Relaxed surfaces of SrPdAl4 (Pmma)

Miller indices refer to the conventional cell with roughly a = 8.1 Å, b = 4.2 Å, c = 7.3 Å. A slab's termination, or an adsorbate's site, needn't be the most stable one. Unless it was free, the lattice is the bulk crystal's, which may come from another functional.

A (001) slab (16 Al, 4 Pd and 4 Sr atoms), relaxed in r2SCAN:
24
Lattice="4.1482 0 0 0 7.8462 0 0 0 28.79" pbc="T T F"
Sr 0 1.962 7.689
Al 2.074 4.392 8.634
Al 2.074 7.377 8.634
Pd 0 5.885 9.285
Al 2.074 1.962 10.26
Al 0 0.005 10.647
Al 0 3.918 10.647
Al 2.074 5.885 11.059
Pd 0 1.962 12.052
Al 2.074 0.467 12.66
Al 2.074 3.456 12.66
Sr 0 5.885 13.643
Sr 0 1.962 15.147
Al 2.074 4.39 16.13
Al 2.074 7.379 16.13
Pd 0 5.885 16.738
Al 2.074 1.962 17.731
Al 0 3.928 18.143
Al 0 7.841 18.143
Al 2.074 5.885 18.53
Pd 0 1.962 19.505
Al 2.074 0.469 20.156
Al 2.074 3.454 20.156
Sr 0 5.885 21.101
